Relaxed structures: Pm-3m CoAl(111) on P63/mmc Ta3AlC2(0001)

4 cells of CoAl(111) on 7 of Ta3AlC2(0001), with [1-10] along [5-4-10]; the film is strained by +2.3% and +2.3% in the plane and −0.5% along its normal. The learned potential PET-MAD placed the film on the substrate, for up to three pairs of terminations. DFT then relaxed up to 6 Å on each side of the interface, with the rest of the substrate held and the rest of the film rigid, and the same atoms of each slab alone.

The interface (46 Al, 28 C, 32 Co and 42 Ta atoms), relaxed in r2SCAN+rVV10:
148
Lattice="-1.5407 8.0054 0 -6.1626 -5.337 0 0 0 44.8" pbc="T T F"
Al -4.622 -2.675 7.129
Al -6.162 -0.006 7.129
Al -3.081 -0.006 7.129
Al -4.622 2.662 7.129
Al -1.54 2.662 7.129
Al -3.081 5.331 7.129
Al -1.54 7.999 7.129
Ta -6.166 -3.557 9.325
Ta -4.625 -0.888 9.325
Ta -1.544 -0.888 9.325
Ta -6.166 1.78 9.325
Ta -3.085 1.78 9.325
Ta -4.625 4.449 9.325
Ta -1.544 4.449 9.325
C -6.164 -1.779 10.569
C -3.083 -1.779 10.569
C -4.624 0.889 10.569
C -1.542 0.889 10.569
C -6.164 3.558 10.569
C -3.083 3.558 10.569
C -1.542 6.226 10.569
Ta -4.622 -2.668 11.88
Ta -6.163 0 11.88
Ta -3.081 0 11.88
Ta 0 0 11.88
Ta -4.622 2.669 11.88
Ta -1.541 2.668 11.88
Ta -3.081 5.337 11.88
C -6.163 -3.558 13.188
C -4.622 -0.889 13.188
C -1.541 -0.889 13.188
C -6.163 1.779 13.188
C -3.081 1.779 13.188
C -4.622 4.448 13.188
C -1.541 4.447 13.188
Ta -6.163 -1.779 14.456
Ta -3.081 -1.779 14.456
Ta -4.622 0.89 14.456
Ta -1.541 0.889 14.456
Ta -6.163 3.558 14.456
Ta -3.081 3.558 14.456
Ta -1.541 6.227 14.456
Al -4.622 -2.668 16.669
Al -6.163 0 16.669
Al -3.081 0 16.669
Al 0 0 16.669
Al -4.622 2.669 16.669
Al -1.541 2.668 16.669
Al -3.081 5.337 16.669
Ta -6.163 -1.779 18.882
Ta -3.081 -1.779 18.882
Ta -4.622 0.89 18.882
Ta -1.541 0.889 18.882
Ta -6.163 3.558 18.882
Ta -3.081 3.558 18.882
Ta -1.541 6.227 18.882
C -6.15 -3.552 20.136
C -4.618 -0.897 20.13
C -1.543 -0.902 20.134
C -6.154 1.792 20.129
C -3.093 1.788 20.135
C -4.623 4.45 20.126
C -1.553 4.452 20.127
Ta -6.164 -0.002 21.405
Ta -3.075 0.014 21.411
Ta -0.011 0.002 21.42
Ta -1.538 2.66 21.42
Ta -4.6 -2.667 21.493
Ta -4.637 2.693 21.498
Ta -3.095 5.319 21.49
C -6.121 -1.77 22.724
C -4.648 0.923 22.726
C -1.54 0.891 22.711
C -1.557 6.186 22.728
C -3.078 -1.802 22.805
C -6.151 3.574 22.811
C -3.099 3.561 22.805
Ta -6.182 -3.537 23.995
Ta -1.525 -0.873 23.993
Ta -4.604 -0.809 23.992
Ta -6.24 1.748 23.997
Ta -3.084 1.75 23.997
Ta -1.484 4.394 23.989
Ta -4.622 4.44 24.311
Co -1.526 0.866 25.845
Co -4.831 -2.121 25.884
Co -4.966 2.18 25.878
Co -2.467 5.258 25.89
Al -6.143 -0.006 26.389
Al -5.302 -4.317 26.467
Al -2.596 -1.259 26.477
Al -2.836 2.877 26.471
Co -3.858 0.519 27.33
Co -0.669 3.089 27.329
Co -4.606 4.437 27.276
Co -1.585 7.043 27.327
Al -4.596 -1.758 28.193
Al -1.521 0.883 28.169
Al -5.405 2.21 28.188
Al -2.274 4.861 28.192
Co -5.366 -4.005 28.933
Co -2.292 -1.349 28.935
Co -6.145 -0.006 28.934
Co -3.07 2.664 28.933
Al -3.832 0.437 29.734
Al -0.751 3.106 29.733
Al -4.603 4.441 29.729
Al -1.522 7.111 29.732
Co -4.602 -1.786 30.568
Co -1.522 0.885 30.558
Co -5.372 2.219 30.566
Co -2.293 4.886 30.568
Al -5.372 -4.007 31.359
Al -2.291 -1.339 31.359
Al -6.143 -0.005 31.359
Al -3.062 2.664 31.359
Co -3.832 0.44 32.168
Co -0.751 3.109 32.168
Co -4.602 4.443 32.168
Co -1.521 7.111 32.168
Al -4.603 -1.783 32.964
Al -1.522 0.885 32.964
Al -5.374 2.219 32.964
Al -2.292 4.888 32.964
Co -5.372 -4.007 33.773
Co -2.291 -1.339 33.773
Co -6.142 -0.005 33.773
Co -3.061 2.664 33.773
Al -3.832 0.441 34.583
Al -0.751 3.11 34.583
Al -4.602 4.444 34.583
Al -1.521 7.112 34.583
Co -4.601 -1.782 35.338
Co -1.52 0.886 35.338
Co -5.372 2.22 35.338
Co -2.29 4.889 35.338
Al -5.373 -4.005 36.279
Al -2.292 -1.337 36.279
Al -6.143 -0.003 36.279
Al -3.062 2.666 36.279
Co -3.831 0.441 36.927
Co -0.749 3.11 36.927
Co -4.601 4.444 36.927
Co -1.52 7.112 36.927
Al -4.604 -1.782 37.73
Al -1.522 0.887 37.73
Al -5.374 2.221 37.73
Al -2.293 4.89 37.73

The strained slab of Pm-3m CoAl(111) alone (32 Al and 32 Co atoms), relaxed in r2SCAN+rVV10:
64
Lattice="-1.5407 8.0054 0 -6.1626 -5.337 0 0 0 25.6" pbc="T T F"
Co -4.629 -1.795 6.861
Co -1.547 0.873 6.861
Co -5.399 2.207 6.861
Co -2.318 4.876 6.861
Al -5.396 -4.01 7.482
Al -2.315 -1.342 7.482
Al -6.167 -0.007 7.482
Al -3.085 2.661 7.482
Co -3.856 0.438 8.294
Co -0.775 3.106 8.294
Co -4.626 4.44 8.294
Co -1.545 7.109 8.294
Al -4.625 -1.783 9.131
Al -1.544 0.886 9.131
Al -5.396 2.22 9.131
Al -2.314 4.889 9.131
Co -5.396 -4.008 9.943
Co -2.315 -1.339 9.943
Co -6.166 -0.005 9.943
Co -3.085 2.663 9.943
Al -3.855 0.441 10.706
Al -0.774 3.11 10.706
Al -4.625 4.444 10.706
Al -1.544 7.113 10.706
Co -4.625 -1.781 11.549
Co -1.544 0.887 11.549
Co -5.395 2.221 11.549
Co -2.314 4.89 11.549
Al -5.395 -4.004 12.343
Al -2.314 -1.336 12.343
Al -6.166 -0.001 12.343
Al -3.084 2.667 12.343
Co -3.855 0.443 13.152
Co -0.773 3.112 13.152
Co -4.625 4.446 13.152
Co -1.544 7.114 13.152
Al -4.626 -1.78 13.948
Al -1.545 0.888 13.948
Al -5.396 2.222 13.948
Al -2.315 4.891 13.948
Co -5.395 -4.004 14.757
Co -2.314 -1.336 14.757
Co -6.165 -0.001 14.757
Co -3.084 2.667 14.757
Al -3.855 0.444 15.567
Al -0.774 3.113 15.567
Al -4.625 4.447 15.567
Al -1.544 7.115 15.567
Co -4.624 -1.779 16.322
Co -1.543 0.889 16.322
Co -5.394 2.223 16.322
Co -2.313 4.892 16.322
Al -5.396 -4.002 17.263
Al -2.315 -1.334 17.263
Al -6.166 0.001 17.263
Al -3.085 2.669 17.263
Co -3.853 0.444 17.911
Co -0.772 3.113 17.911
Co -4.624 4.447 17.911
Co -1.543 7.116 17.911
Al -4.627 -1.779 18.714
Al -1.545 0.89 18.714
Al -5.397 2.224 18.714
Al -2.316 4.893 18.714

The interface (46 Al, 28 C, 32 Co and 42 Ta atoms), relaxed in r2SCAN+rVV10:
148
Lattice="-1.5407 8.0054 0 -6.1626 -5.337 0 0 0 43.2" pbc="T T F"
Ta -6.159 -1.774 6.528
Ta -3.078 -1.774 6.528
Ta -4.618 0.895 6.528
Ta -1.537 0.895 6.528
Ta -6.159 3.563 6.528
Ta -3.077 3.563 6.528
Ta -1.537 6.232 6.528
C -6.158 -3.554 7.768
C -4.617 -0.886 7.768
C -1.536 -0.886 7.768
C -6.158 1.783 7.768
C -3.076 1.783 7.768
C -4.617 4.451 7.768
C -1.536 4.451 7.768
Ta -4.616 -2.665 9.073
Ta -6.157 0.003 9.073
Ta -3.075 0.003 9.073
Ta -7.697 2.672 9.073
Ta -4.616 2.672 9.073
Ta -1.535 2.672 9.073
Ta -3.075 5.34 9.073
C -6.16 -1.779 10.396
C -3.078 -1.779 10.396
C -4.619 0.89 10.396
C -1.538 0.89 10.396
C -6.16 3.558 10.396
C -3.078 3.558 10.396
C -1.538 6.226 10.396
Ta -6.163 -3.558 11.656
Ta -4.622 -0.889 11.656
Ta -1.541 -0.889 11.656
Ta -6.163 1.779 11.656
Ta -3.081 1.779 11.656
Ta -4.622 4.448 11.656
Ta -1.541 4.447 11.656
Al -4.622 -2.668 13.869
Al -6.163 0 13.869
Al -3.081 0 13.869
Al 0 0 13.869
Al -4.622 2.669 13.869
Al -1.541 2.668 13.869
Al -3.081 5.337 13.869
Ta -6.163 -3.558 16.082
Ta -4.622 -0.889 16.082
Ta -1.541 -0.889 16.082
Ta -6.163 1.779 16.082
Ta -3.081 1.779 16.082
Ta -4.622 4.448 16.082
Ta -1.541 4.447 16.082
C -6.163 -1.779 17.35
C -3.081 -1.779 17.35
C -4.622 0.89 17.35
C -1.541 0.889 17.35
C -6.163 3.558 17.35
C -3.081 3.558 17.35
C -1.541 6.227 17.35
Ta -6.159 0.014 18.646
Ta -1.555 2.67 18.647
Ta -6.16 -5.332 18.657
Ta -4.62 -2.677 18.65
Ta -3.086 0.001 18.659
Ta -4.622 2.672 18.706
Ta -3.082 5.334 18.661
C -6.172 -3.573 19.932
C -4.602 -0.881 19.933
C -1.542 -0.887 19.935
C -1.557 4.466 19.934
C -6.158 1.802 20.015
C -3.101 1.777 20.017
C -4.612 4.434 20.02
Ta -6.164 -1.772 21.099
Ta -3.04 -1.762 21.198
Ta -1.549 0.85 21.188
Ta -1.578 6.26 21.194
Ta -4.643 0.833 21.312
Ta -6.21 3.605 21.317
Ta -3.024 3.577 21.318
Al -4.681 -1.521 23.32
Al -0.526 2.155 23.326
Al -4.626 2.667 23.316
Al -0.961 4.718 23.323
Al -2.976 0.728 23.75
Al -7.12 2.201 23.756
Al -3.788 5.056 23.757
Co -4.601 -3.64 24.695
Co -5.333 0.516 24.69
Co -2.401 3.134 24.693
Co -1.543 -0.894 24.762
Al -3.812 -1.335 25.632
Al -0.792 1.281 25.628
Al -1.579 5.362 25.631
Al -4.629 2.663 25.73
Co -6.171 -1.794 26.233
Co -3.074 0.88 26.337
Co -6.946 2.199 26.338
Co -3.869 4.89 26.34
Al -4.639 -3.557 27.13
Al -5.401 0.423 27.128
Al -2.305 3.111 27.129
Al -1.548 -0.898 27.165
Co -3.865 -1.342 27.985
Co -0.773 1.325 27.985
Co -4.63 2.655 28.02
Co -1.548 5.321 27.985
Al -6.17 -1.788 28.737
Al -3.086 0.882 28.768
Al -6.94 2.212 28.768
Al -3.861 4.885 28.768
Co -4.632 -3.566 29.573
Co -1.547 -0.899 29.584
Co -5.401 0.43 29.573
Co -2.315 3.104 29.573
Al -3.859 -1.343 30.39
Al -0.777 1.325 30.39
Al -4.629 2.659 30.39
Al -1.548 5.328 30.39
Co -6.17 -1.788 31.2
Co -3.088 0.88 31.2
Co -6.94 2.214 31.2
Co -3.859 4.883 31.2
Al -4.63 -3.568 31.996
Al -1.548 -0.9 31.996
Al -5.4 0.434 31.996
Al -2.319 3.103 31.996
Co -3.858 -1.343 32.805
Co -0.777 1.325 32.805
Co -4.629 2.659 32.805
Co -1.547 5.328 32.805
Al -6.17 -1.788 33.615
Al -3.089 0.881 33.615
Al -6.941 2.215 33.615
Al -3.859 4.883 33.615
Co -4.629 -3.566 34.369
Co -1.548 -0.898 34.369
Co -5.4 0.437 34.369
Co -2.318 3.105 34.369
Al -3.861 -1.343 35.31
Al -0.779 1.326 35.31
Al -4.631 2.66 35.31
Al -1.55 5.328 35.31
Co -6.17 -1.787 35.959
Co -3.089 0.882 35.959
Co -6.94 2.216 35.959
Co -3.859 4.885 35.959
Al -4.631 -3.568 36.761
Al -1.55 -0.899 36.761
Al -5.402 0.435 36.761
Al -2.32 3.104 36.761

The interface (46 Al, 28 C, 32 Co and 42 Ta atoms), relaxed in r2SCAN+rVV10:
148
Lattice="-1.5407 8.0054 0 -6.1626 -5.337 0 0 0 44.8" pbc="T T F"
Al -4.622 -2.675 7.1
Al -6.162 -0.006 7.1
Al -3.081 -0.006 7.1
Al -4.622 2.662 7.1
Al -1.54 2.662 7.1
Al -3.081 5.331 7.1
Al -1.54 7.999 7.1
Ta -6.166 -3.557 9.295
Ta -4.625 -0.888 9.295
Ta -1.544 -0.888 9.295
Ta -6.166 1.78 9.295
Ta -3.085 1.78 9.295
Ta -4.625 4.449 9.295
Ta -1.544 4.449 9.295
C -6.164 -1.779 10.54
C -3.083 -1.779 10.54
C -4.624 0.889 10.54
C -1.542 0.889 10.54
C -6.164 3.558 10.54
C -3.083 3.558 10.54
C -1.542 6.226 10.54
Ta -4.622 -2.668 11.851
Ta -6.163 0 11.851
Ta -3.081 0 11.851
Ta 0 0 11.851
Ta -4.622 2.669 11.851
Ta -1.541 2.668 11.851
Ta -3.081 5.337 11.851
C -6.163 -3.558 13.158
C -4.622 -0.889 13.158
C -1.541 -0.889 13.158
C -6.163 1.779 13.158
C -3.081 1.779 13.158
C -4.622 4.448 13.158
C -1.541 4.447 13.158
Ta -6.163 -1.779 14.426
Ta -3.081 -1.779 14.426
Ta -4.622 0.89 14.426
Ta -1.541 0.889 14.426
Ta -6.163 3.558 14.426
Ta -3.081 3.558 14.426
Ta -1.541 6.227 14.426
Al -4.622 -2.668 16.639
Al -6.163 0 16.639
Al -3.081 0 16.639
Al 0 0 16.639
Al -4.622 2.669 16.639
Al -1.541 2.668 16.639
Al -3.081 5.337 16.639
Ta -6.163 -1.779 18.853
Ta -3.081 -1.779 18.853
Ta -4.622 0.89 18.853
Ta -1.541 0.889 18.853
Ta -6.163 3.558 18.853
Ta -3.081 3.558 18.853
Ta -1.541 6.227 18.853
C -6.16 -3.553 20.112
C -4.62 -0.892 20.11
C -1.547 -0.894 20.111
C -6.154 1.777 20.111
C -3.082 1.774 20.118
C -1.535 4.445 20.118
C -4.622 4.45 20.116
Ta -4.625 -2.663 21.448
Ta -6.15 -0.002 21.439
Ta -4.619 2.68 21.424
Ta -1.552 2.659 21.428
Ta -3.069 5.325 21.43
Ta -1.541 7.999 21.388
Ta -3.085 -0.013 21.45
C -1.576 0.837 22.705
C -6.179 3.612 22.703
C -3.08 3.551 22.715
C -1.481 6.209 22.702
C -6.149 -1.767 22.781
C -3.099 -1.783 22.782
C -4.611 0.863 22.785
Ta -6.246 -3.612 23.911
Ta -1.452 -0.952 23.92
Ta -6.151 1.877 23.913
Ta -3.089 1.76 24.009
Ta -1.518 4.437 24
Ta -4.623 4.46 24.008
Ta -4.62 -0.899 24.222
Al -3.075 3.561 26.045
Al -5.082 -3.11 26.069
Al -2.477 -0.184 26.071
Al -6.316 0.612 26.065
Co -0.011 -0.005 26.538
Co -2.941 -2.516 26.601
Co -6.866 -1.551 26.583
Co -4.062 1.378 26.588
Al -4.625 -0.892 27.493
Al -1.532 1.761 27.471
Al -5.412 3.107 27.468
Al -2.307 5.796 27.47
Co -6.184 0.888 28.347
Co -3.082 3.558 28.329
Co -5.379 -3.127 28.35
Co -2.309 -0.426 28.352
Al -0.002 -0.001 29.072
Al -3.867 1.339 29.083
Al -0.769 3.991 29.079
Al -4.614 5.343 29.085
Co -4.623 -0.889 29.919
Co -1.552 1.774 29.916
Co -5.393 3.124 29.917
Co -2.304 5.775 29.916
Al -5.394 -3.116 30.734
Al -2.311 -0.446 30.734
Al -6.166 0.891 30.732
Al -3.083 3.557 30.73
Co -3.083 -2.67 31.527
Co -0.002 -0.002 31.527
Co -3.853 1.332 31.527
Co -0.772 4.001 31.527
Al -4.624 -0.891 32.337
Al -1.542 1.777 32.337
Al -5.394 3.111 32.337
Al -2.313 5.78 32.337
Co -5.393 -3.115 33.128
Co -2.312 -0.446 33.128
Co -6.163 0.888 33.128
Co -3.082 3.556 33.128
Al -3.084 -2.67 33.966
Al -0.002 -0.002 33.966
Al -3.854 1.332 33.966
Al -0.773 4.001 33.966
Co -4.623 -0.891 34.722
Co -1.542 1.777 34.722
Co -5.393 3.112 34.722
Co -2.312 5.78 34.722
Al -5.394 -3.116 35.535
Al -2.313 -0.447 35.535
Al -6.165 0.887 35.535
Al -3.083 3.556 35.535
Co -3.852 1.331 36.384
Co -0.77 4 36.384
Co -4.622 5.334 36.384
Co -1.541 8.003 36.384
Al -4.624 -0.892 37.203
Al -1.543 1.777 37.203
Al -5.394 3.111 37.203
Al -2.313 5.78 37.203
Co -5.394 -3.116 37.79
Co -2.313 -0.447 37.79
Co -6.164 0.887 37.79
Co -3.083 3.555 37.79

The strained slab of Pm-3m CoAl(111) alone (32 Al and 32 Co atoms), relaxed in r2SCAN+rVV10:
64
Lattice="-1.5407 8.0054 0 -6.1626 -5.337 0 0 0 25.6" pbc="T T F"
Al -5.394 -3.134 6.838
Al -2.312 -0.465 6.838
Al -6.164 0.869 6.838
Al -3.083 3.537 6.838
Co -3.853 1.313 7.689
Co -0.772 3.981 7.689
Co -4.623 5.316 7.689
Co -1.542 7.984 7.689
Al -4.62 -0.9 8.312
Al -1.538 1.768 8.312
Al -5.39 3.103 8.312
Al -2.309 5.771 8.312
Co -5.391 -3.127 9.264
Co -2.31 -0.459 9.264
Co -6.162 0.875 9.264
Co -3.08 3.544 9.264
Al -6.93 -1.343 10.025
Al -3.849 1.325 10.025
Al -7.7 2.659 10.025
Al -4.619 5.328 10.025
Co -4.619 -0.897 10.842
Co -1.537 1.772 10.842
Co -5.389 3.106 10.842
Co -2.308 5.774 10.842
Al -5.388 -3.117 11.641
Al -2.306 -0.449 11.641
Al -6.158 0.886 11.641
Al -3.077 3.554 11.641
Co -6.928 -1.336 12.451
Co -3.846 1.333 12.451
Co -7.698 2.667 12.451
Co -4.617 5.336 12.451
Al -4.617 -0.891 13.26
Al -1.535 1.778 13.26
Al -5.387 3.112 13.26
Al -2.305 5.78 13.26
Co -5.386 -3.114 14.052
Co -2.305 -0.446 14.052
Co -6.156 0.888 14.052
Co -3.075 3.557 14.052
Al -6.928 -1.335 14.889
Al -3.847 1.333 14.889
Al -7.698 2.667 14.889
Al -4.617 5.336 14.889
Co -4.616 -0.89 15.646
Co -1.534 1.778 15.646
Co -5.386 3.112 15.646
Co -2.305 5.781 15.646
Al -5.387 -3.115 16.459
Al -2.306 -0.447 16.459
Al -6.158 0.888 16.459
Al -3.076 3.556 16.459
Co -6.926 -1.336 17.307
Co -3.844 1.332 17.307
Co -7.696 2.666 17.307
Co -4.615 5.335 17.307
Al -4.617 -0.891 18.127
Al -1.535 1.778 18.127
Al -5.387 3.112 18.127
Al -2.306 5.78 18.127
Co -5.387 -3.115 18.713
Co -2.305 -0.447 18.713
Co -6.157 0.888 18.713
Co -3.076 3.556 18.713
